Relaxed structures from a DFT study of Te on Si's site at the 30° Shockley partial in Si (Fd-3m)

They can include metastable forms and reference structures, such as a clean host or a free molecule. Learned potentials proposed many of the starting structures, and made any amorphous part.

The defect in the dipole's cell (Si575Te), relaxed in r2SCAN:
576
Lattice="20.5541 -18.8822 0.9265 19.5229 18.8822 -0.7957 0 0 15.3992" pbc="T T T"
Si 11.992 9.033 -0.314
Si 27.564 9.825 -0.267
Si 25.379 6.669 -0.172
Si 25.36 9.018 -0.184
Si 14.234 9.808 -0.201
Si 14.263 12.175 -0.18
Si 16.548 3.532 -0.082
Si 23.223 3.53 -0.064
Si 16.498 5.888 -0.149
Si 23.169 5.882 -0.122
Si 18.724 6.667 -0.12
Si 18.707 9.023 -0.137
Si 20.93 9.806 -0.134
Si 20.941 12.162 -0.106
Si 16.505 12.95 -0.115
Si 23.16 12.949 -0.133
Si 23.196 15.305 -0.068
Si 21.015 2.74 -0.041
Si 16.567 15.309 -0.041
Si 18.808 16.106 -0.019
Si 12.377 -0.412 0.141
Si 18.908 -0.398 0.086
Si 14.547 0.389 0.07
Si 21.111 0.387 0.071
Si 12.421 -2.779 0.265
Si 25.751 -2.737 0.261
Si 28.094 -6.646 0.407
Si 10.287 -6.037 0.432
Si 10.284 -3.728 0.434
Si 30.333 -5.823 0.511
Si 30.34 -3.423 0.451
Si 8.047 -6.726 0.553
Si 5.879 -2.772 0.668
Si 32.648 -2.771 0.809
Si 5.955 -0.391 0.846
Te 30.911 0.597 0.798
Si 3.792 0.411 0.938
Si 39.558 -0.408 1.072
Si 37.366 0.395 1.124
Si 33.161 -0.472 1.193
Si 4.066 2.766 1.16
Si 6.334 3.532 1.241
Si 6.377 5.897 1.318
Si 33.168 3.617 1.399
Si 33.141 5.958 1.462
Si 8.626 6.652 1.519
Si 30.923 3.043 1.565
Si 28.692 6.721 1.609
Si 28.684 9.058 1.634
Si 10.874 9.846 1.583
Si 9.186 -0.625 1.715
Si 10.949 2.695 1.681
Si 13.134 5.881 1.682
Si 26.5 5.891 1.742
Si 15.357 9.03 1.739
Si 13.172 3.517 1.763
Si 26.548 3.536 1.802
Si 19.841 5.88 1.813
Si 15.366 6.668 1.76
Si 22.058 6.663 1.803
Si 22.037 9.015 1.788
Si 17.59 9.808 1.784
Si 24.253 9.798 1.75
Si 24.254 12.147 1.773
Si 17.609 12.167 1.813
Si 19.839 12.952 1.828
Si 17.677 2.743 1.866
Si 24.346 2.745 1.862
Si 19.894 3.525 1.873
Si 19.891 15.309 1.899
Si 22.116 16.106 1.881
Si 15.593 -0.401 2.044
Si 22.259 -0.401 1.992
Si 28.855 -0.373 2.049
Si 11.244 0.368 2.037
Si 17.797 0.39 2.008
Si 24.459 0.392 1.966
Si 17.967 -16.117 2.09
Si 20.193 -15.319 2.074
Si 20.241 -12.961 2.147
Si 20.176 -3.535 2.116
Si 15.723 -2.755 2.129
Si 22.392 -2.752 2.126
Si 15.831 -12.154 2.192
Si 22.472 -12.174 2.165
Si 15.823 -9.806 2.223
Si 22.49 -9.813 2.196
Si 18.039 -9.025 2.189
Si 24.723 -9.03 2.245
Si 18.015 -6.673 2.178
Si 24.716 -6.665 2.226
Si 13.569 -5.908 2.24
Si 20.231 -5.89 2.171
Si 13.526 -3.554 2.191
Si 26.915 -3.497 2.225
Si 11.386 -9.068 2.344
Si 26.95 -5.869 2.305
Si 9.17 -2.885 2.325
Si 29.166 -2.702 2.333
Si 29.2 -9.847 2.405
Si 11.375 -6.73 2.367
Si 31.448 -6.651 2.475
Si 6.942 -5.956 2.497
Si 6.962 -3.618 2.543
Si 33.703 -5.915 2.666
Si 7.258 0.366 2.694
Si 33.753 -3.554 2.756
Si 36.016 -2.776 2.818
Si 2.724 -0.407 2.857
Si 0.536 0.399 2.911
Si 36.257 -0.415 3.04
Si 7.478 2.708 3.149
Si 34.083 0.401 3.188
Si 34.184 2.773 3.311
Si 32.027 6.7 3.414
Si 9.747 3.435 3.536
Si 9.752 5.827 3.478
Si 29.802 5.958 3.509
Si 11.991 9.033 3.536
Si 29.812 3.622 3.575
Si 11.986 6.652 3.58
Si 27.579 9.812 3.583
Si 14.316 2.736 3.73
Si 27.649 2.756 3.734
Si 16.493 5.883 3.702
Si 23.179 5.88 3.726
Si 18.719 6.664 3.729
Si 25.39 6.67 3.675
Si 18.706 9.021 3.711
Si 25.367 9.02 3.663
Si 14.231 9.812 3.653
Si 20.93 9.806 3.715
Si 14.255 12.18 3.68
Si 20.947 12.163 3.741
Si 23.169 12.95 3.714
Si 16.497 12.954 3.739
Si 21.024 2.74 3.807
Si 16.541 3.525 3.77
Si 23.232 3.527 3.785
Si 16.552 15.313 3.819
Si 23.218 15.308 3.777
Si 18.791 16.105 3.837
Si 18.948 -0.398 3.926
Si 25.548 -0.387 3.917
Si 21.149 0.387 3.911
Si 21.278 -16.115 3.992
Si 16.877 -15.318 4.037
Si 23.519 -15.32 4.018
Si 19.053 -2.752 4.03
Si 12.224 -0.43 4.046
Si 14.436 0.386 3.95
Si 27.753 0.407 3.958
Si 16.913 -12.961 4.105
Si 23.576 -12.96 4.093
Si 19.134 -12.174 4.08
Si 19.144 -9.816 4.111
Si 21.368 -9.032 4.117
Si 21.351 -6.675 4.104
Si 16.9 -5.896 4.104
Si 23.577 -5.893 4.135
Si 16.845 -3.543 4.053
Si 23.528 -3.536 4.071
Si 12.415 -2.776 4.122
Si 25.748 -2.735 4.115
Si 25.818 -12.184 4.16
Si 12.506 -9.847 4.236
Si 25.843 -9.817 4.184
Si 14.71 -9.037 4.159
Si 14.69 -6.686 4.153
Si 28.082 -9.034 4.301
Si 28.09 -6.653 4.258
Si 10.245 -5.918 4.289
Si 10.226 -3.557 4.297
Si 30.345 -3.446 4.324
Si 8.045 -6.725 4.405
Si 30.328 -5.834 4.365
Si 5.92 -2.791 4.51
Si 6.136 -0.429 4.633
Si 32.623 -2.723 4.664
Si 3.929 0.392 4.741
Si 30.772 0.546 4.727
Si 39.491 -0.408 4.948
Si 32.867 -0.384 5.036
Si 37.296 0.393 5.014
Si 4.085 2.757 4.999
Si 6.347 3.522 5.074
Si 6.385 5.891 5.159
Si 33.097 3.587 5.262
Si 33.125 5.928 5.321
Si 30.916 2.77 5.42
Si 8.63 6.65 5.364
Si 10.874 9.845 5.434
Si 10.922 2.681 5.545
Si 13.125 5.87 5.535
Si 28.707 6.689 5.479
Si 28.693 9.033 5.487
Si 13.157 3.502 5.617
Si 26.501 5.892 5.595
Si 15.36 6.66 5.61
Si 22.059 6.662 5.648
Si 15.356 9.023 5.586
Si 22.037 9.014 5.635
Si 17.589 9.804 5.632
Si 24.252 9.795 5.598
Si 24.251 12.143 5.626
Si 17.681 2.743 5.711
Si 24.344 2.741 5.718
Si 19.897 3.526 5.719
Si 26.542 3.542 5.658
Si 19.843 5.88 5.659
Si 17.612 12.164 5.657
Si 19.842 12.951 5.673
Si 19.898 15.309 5.74
Si 22.126 16.107 5.72
Si 15.626 -0.403 5.848
Si 17.82 0.391 5.829
Si 24.445 0.387 5.84
Si 17.95 -16.119 5.949
Si 20.179 -15.32 5.929
Si 22.247 -0.403 5.862
Si 28.965 -0.367 5.856
Si 20.233 -12.963 5.999
Si 15.814 -12.168 6.045
Si 22.463 -12.175 6.017
Si 22.483 -9.816 6.046
Si 18.033 -9.031 6.041
Si 18.011 -6.677 6.032
Si 20.228 -5.893 6.023
Si 13.532 -3.56 6.039
Si 20.173 -3.538 5.968
Si 15.728 -2.757 5.97
Si 22.39 -2.755 5.976
Si 11.091 0.349 5.986
Si 15.817 -9.817 6.075
Si 24.716 -9.036 6.097
Si 24.708 -6.675 6.076
Si 13.574 -5.913 6.082
Si 26.907 -3.519 6.075
Si 11.387 -9.077 6.166
Si 11.378 -6.739 6.166
Si 26.939 -5.883 6.154
Si 29.133 -2.701 6.172
Si 29.201 -9.849 6.253
Si 31.446 -6.655 6.326
Si 9.145 -2.875 6.302
Si 6.936 -5.959 6.35
Si 6.945 -3.623 6.421
Si 33.691 -5.892 6.521
Si 33.732 -3.522 6.601
Si 2.779 -0.405 6.649
Si 7.099 0.396 6.644
Si 35.996 -2.764 6.676
Si 0.584 0.398 6.713
Si 36.147 -0.402 6.925
Si 9.145 -0.622 6.957
Si 33.93 0.408 7.023
Si 7.451 2.727 7.018
Si 34.155 2.768 7.159
Si 9.745 5.833 7.332
Si 32.021 6.709 7.266
Si 9.733 3.445 7.392
Si 29.846 3.546 7.388
Si 29.82 5.901 7.383
Si 11.984 6.652 7.431
Si 11.992 9.031 7.385
Si 27.571 9.811 7.42
Si 16.499 5.886 7.549
Si 25.383 6.668 7.523
Si 25.363 9.016 7.512
Si 14.233 9.811 7.497
Si 14.26 12.179 7.517
Si 14.329 2.736 7.576
Si 27.656 2.758 7.582
Si 16.549 3.53 7.617
Si 23.223 3.528 7.633
Si 23.172 5.88 7.574
Si 18.724 6.665 7.577
Si 18.707 9.021 7.56
Si 20.931 9.805 7.563
Si 20.942 12.161 7.59
Si 23.161 12.947 7.563
Si 16.503 12.952 7.582
Si 23.199 15.304 7.628
Si 27.786 0.408 7.721
Si 21.015 2.739 7.657
Si 16.565 15.311 7.653
Si 18.807 16.105 7.679
Si 21.288 -16.116 7.832
Si 12.378 -0.412 7.839
Si 18.909 -0.4 7.783
Si 25.591 -0.4 7.766
Si 14.548 0.388 7.769
Si 21.112 0.385 7.765
Si 16.856 -15.323 7.894
Si 23.529 -15.323 7.857
Si 23.58 -12.964 7.936
Si 19.127 -12.177 7.932
Si 16.838 -3.54 7.904
Si 23.524 -3.539 7.921
Si 19.045 -2.753 7.881
Si 16.904 -12.966 7.956
Si 25.823 -12.192 8.004
Si 19.142 -9.82 7.961
Si 25.843 -9.824 8.031
Si 14.704 -9.038 8.01
Si 21.366 -9.035 7.968
Si 14.68 -6.687 8.005
Si 21.35 -6.678 7.954
Si 16.89 -5.894 7.955
Si 23.575 -5.896 7.985
Si 12.421 -2.781 7.963
Si 25.747 -2.749 7.963
Si 12.491 -9.826 8.089
Si 28.085 -6.659 8.108
Si 10.288 -6.04 8.129
Si 10.284 -3.731 8.132
Si 28.082 -9.039 8.151
Si 8.05 -6.736 8.245
Si 30.322 -5.838 8.215
Si 30.326 -3.45 8.162
Si 5.88 -2.77 8.363
Si 32.596 -2.715 8.528
Si 5.96 -0.39 8.538
Si 3.8 0.412 8.627
Si 39.556 -0.409 8.76
Si 37.363 0.394 8.805
Si 4.068 2.766 8.856
Si 6.335 3.532 8.94
Si 32.807 -0.371 8.972
Si 6.378 5.897 9.017
Si 33.11 3.602 9.124
Si 33.13 5.941 9.17
Si 8.626 6.651 9.219
Si 28.692 6.723 9.299
Si 28.684 9.059 9.326
Si 10.876 9.842 9.283
Si 9.186 -0.625 9.413
Si 10.949 2.695 9.38
Si 30.901 2.871 9.352
Si 13.135 5.88 9.382
Si 26.498 5.898 9.441
Si 15.359 9.027 9.433
Si 24.253 9.798 9.446
Si 13.172 3.517 9.463
Si 26.539 3.546 9.5
Si 19.84 5.88 9.511
Si 15.367 6.666 9.458
Si 22.057 6.663 9.499
Si 22.037 9.016 9.485
Si 17.592 9.806 9.481
Si 24.255 12.147 9.471
Si 17.614 12.164 9.505
Si 19.843 12.95 9.524
Si 17.677 2.743 9.565
Si 24.341 2.744 9.561
Si 19.894 3.525 9.571
Si 19.899 15.306 9.592
Si 22.122 16.105 9.577
Si 15.592 -0.401 9.742
Si 22.245 -0.402 9.692
Si 28.816 -0.378 9.69
Si 11.245 0.368 9.735
Si 17.796 0.39 9.705
Si 24.44 0.39 9.66
Si 17.965 -16.12 9.786
Si 20.19 -15.321 9.772
Si 20.238 -12.963 9.845
Si 20.172 -3.538 9.816
Si 15.723 -2.755 9.828
Si 22.387 -2.754 9.824
Si 15.818 -12.161 9.897
Si 22.468 -12.178 9.864
Si 15.819 -9.812 9.924
Si 22.485 -9.819 9.895
Si 18.035 -9.029 9.889
Si 24.717 -9.04 9.945
Si 18.012 -6.676 9.878
Si 24.705 -6.678 9.926
Si 13.569 -5.908 9.939
Si 20.228 -5.892 9.871
Si 13.526 -3.554 9.89
Si 26.897 -3.526 9.928
Si 11.385 -9.068 10.042
Si 26.937 -5.889 10.006
Si 9.171 -2.885 10.023
Si 29.123 -2.706 10.017
Si 30.884 0.616 9.981
Si 29.2 -9.849 10.105
Si 11.374 -6.729 10.066
Si 31.451 -6.659 10.17
Si 6.942 -5.955 10.187
Si 6.962 -3.617 10.237
Si 33.701 -5.905 10.359
Si 33.749 -3.54 10.429
Si 7.257 0.366 10.393
Si 36.019 -2.777 10.511
Si 2.741 -0.408 10.544
Si 0.56 0.4 10.587
Si 36.291 -0.421 10.722
Si 34.12 0.379 10.814
Si 7.478 2.707 10.848
Si 34.2 2.76 10.996
Si 32.025 6.713 11.115
Si 9.748 3.435 11.236
Si 29.787 3.719 11.236
Si 9.752 5.827 11.178
Si 29.782 6.029 11.23
Si 11.993 9.031 11.236
Si 11.987 6.65 11.28
Si 14.234 9.808 11.347
Si 27.571 9.829 11.269
Si 14.316 2.737 11.43
Si 27.647 2.768 11.424
Si 16.493 5.883 11.4
Si 23.175 5.884 11.424
Si 18.72 6.665 11.428
Si 25.384 6.676 11.372
Si 18.707 9.022 11.41
Si 25.364 9.026 11.363
Si 20.931 9.806 11.414
Si 14.262 12.174 11.364
Si 20.948 12.163 11.44
Si 16.504 12.946 11.433
Si 23.17 12.95 11.413
Si 21.02 2.742 11.507
Si 16.542 3.526 11.469
Si 23.228 3.531 11.481
Si 16.566 15.304 11.501
Si 23.219 15.308 11.476
Si 18.804 16.103 11.529
Si 18.94 -0.397 11.626
Si 25.504 -0.399 11.623
Si 14.436 0.386 11.649
Si 21.139 0.389 11.609
Si 27.674 0.4 11.567
Si 21.285 -16.114 11.685
Si 16.884 -15.316 11.735
Si 23.524 -15.318 11.715
Si 19.051 -2.751 11.73
Si 12.224 -0.428 11.746
Si 16.917 -12.96 11.802
Si 23.578 -12.96 11.791
Si 19.136 -12.173 11.779
Si 19.144 -9.816 11.81
Si 21.368 -9.033 11.817
Si 21.348 -6.677 11.804
Si 16.9 -5.893 11.804
Si 23.573 -5.897 11.835
Si 16.845 -3.541 11.753
Si 23.519 -3.541 11.772
Si 12.415 -2.774 11.82
Si 25.738 -2.745 11.814
Si 25.82 -12.184 11.859
Si 12.507 -9.837 11.938
Si 25.844 -9.817 11.883
Si 14.711 -9.03 11.859
Si 14.691 -6.681 11.852
Si 28.084 -9.036 12.002
Si 28.091 -6.656 11.957
Si 10.244 -5.914 11.987
Si 10.225 -3.554 11.996
Si 30.343 -3.449 12
Si 8.041 -6.713 12.097
Si 30.331 -5.837 12.057
Si 5.922 -2.793 12.208
Si 6.136 -0.43 12.333
Si 32.633 -2.738 12.352
Si 3.929 0.392 12.441
Si 30.917 0.616 12.444
Si 39.545 -0.413 12.626
Si 32.983 -0.406 12.716
Si 37.372 0.398 12.664
Si 4.086 2.757 12.698
Si 6.348 3.522 12.774
Si 33.135 3.609 12.941
Si 6.386 5.891 12.859
Si 33.141 5.948 13.015
Si 30.927 2.882 13.07
Si 8.631 6.65 13.064
Si 10.876 9.846 13.133
Si 10.921 2.681 13.245
Si 13.126 5.87 13.236
Si 28.672 6.762 13.167
Si 28.676 9.088 13.186
Si 13.157 3.502 13.318
Si 26.539 3.546 13.35
Si 26.492 5.901 13.294
Si 15.361 6.66 13.31
Si 22.058 6.664 13.349
Si 15.357 9.023 13.285
Si 22.036 9.016 13.336
Si 17.591 9.803 13.332
Si 24.251 9.797 13.299
Si 24.25 12.145 13.327
Si 28.948 -0.343 13.423
Si 17.681 2.745 13.412
Si 24.339 2.749 13.416
Si 19.896 3.528 13.42
Si 19.842 5.882 13.36
Si 17.614 12.163 13.357
Si 19.844 12.95 13.373
Si 19.901 15.308 13.44
Si 22.128 16.108 13.42
Si 15.625 -0.4 13.549
Si 17.819 0.393 13.53
Si 24.421 0.395 13.537
Si 17.973 -16.115 13.637
Si 20.196 -15.314 13.625
Si 22.23 -0.401 13.561
Si 20.241 -12.958 13.696
Si 15.827 -12.154 13.741
Si 22.47 -12.17 13.716
Si 22.489 -9.811 13.746
Si 18.038 -9.025 13.74
Si 18.012 -6.673 13.732
Si 20.229 -5.891 13.723
Si 13.532 -3.555 13.739
Si 20.171 -3.537 13.668
Si 15.728 -2.754 13.67
Si 22.386 -2.753 13.677
Si 11.089 0.349 13.686
Si 15.823 -9.806 13.774
Si 24.722 -9.029 13.796
Si 24.715 -6.666 13.775
Si 13.575 -5.907 13.781
Si 26.915 -3.502 13.773
Si 29.15 -2.675 13.844
Si 11.386 -9.064 13.865
Si 11.378 -6.729 13.866
Si 26.949 -5.871 13.852
Si 29.202 -9.848 13.953
Si 31.451 -6.652 14.021
Si 9.144 -2.874 14.003
Si 6.935 -5.958 14.051
Si 6.944 -3.621 14.122
Si 33.705 -5.914 14.209
Si 33.761 -3.551 14.275
Si 7.094 0.395 14.348
Si 36.025 -2.779 14.36
Si 2.782 -0.404 14.355
Si 0.589 0.399 14.418
Si 36.288 -0.42 14.569
Si 34.12 0.395 14.643
Si 9.142 -0.622 14.66
Si 7.449 2.725 14.719
Si 34.193 2.768 14.833
Si 29.811 3.66 15.023
Si 9.745 5.833 15.032
Si 29.799 5.993 15.049
Si 32.027 6.726 14.956
Si 9.732 3.444 15.092
Si 11.983 6.652 15.131
Si 14.329 2.737 15.276
Si 27.659 2.761 15.271
Si 25.581 -0.39 15.45
Si 27.79 0.399 15.389
Si 21.293 -16.115 15.533
Si 16.884 -15.316 15.583
Si 23.533 -15.321 15.558
Si 23.583 -12.961 15.636
Si 19.138 -12.172 15.63
Si 16.838 -3.537 15.605
Si 23.528 -3.534 15.62
Si 19.046 -2.751 15.582
Si 16.917 -12.958 15.65
Si 25.826 -12.188 15.705
Si 19.147 -9.815 15.66
Si 25.848 -9.817 15.731
Si 14.709 -9.029 15.708
Si 21.371 -9.03 15.668
Si 14.682 -6.68 15.704
Si 21.354 -6.673 15.654
Si 16.893 -5.89 15.655
Si 23.58 -5.891 15.684
Si 12.495 -9.812 15.786
Si 28.087 -9.031 15.851
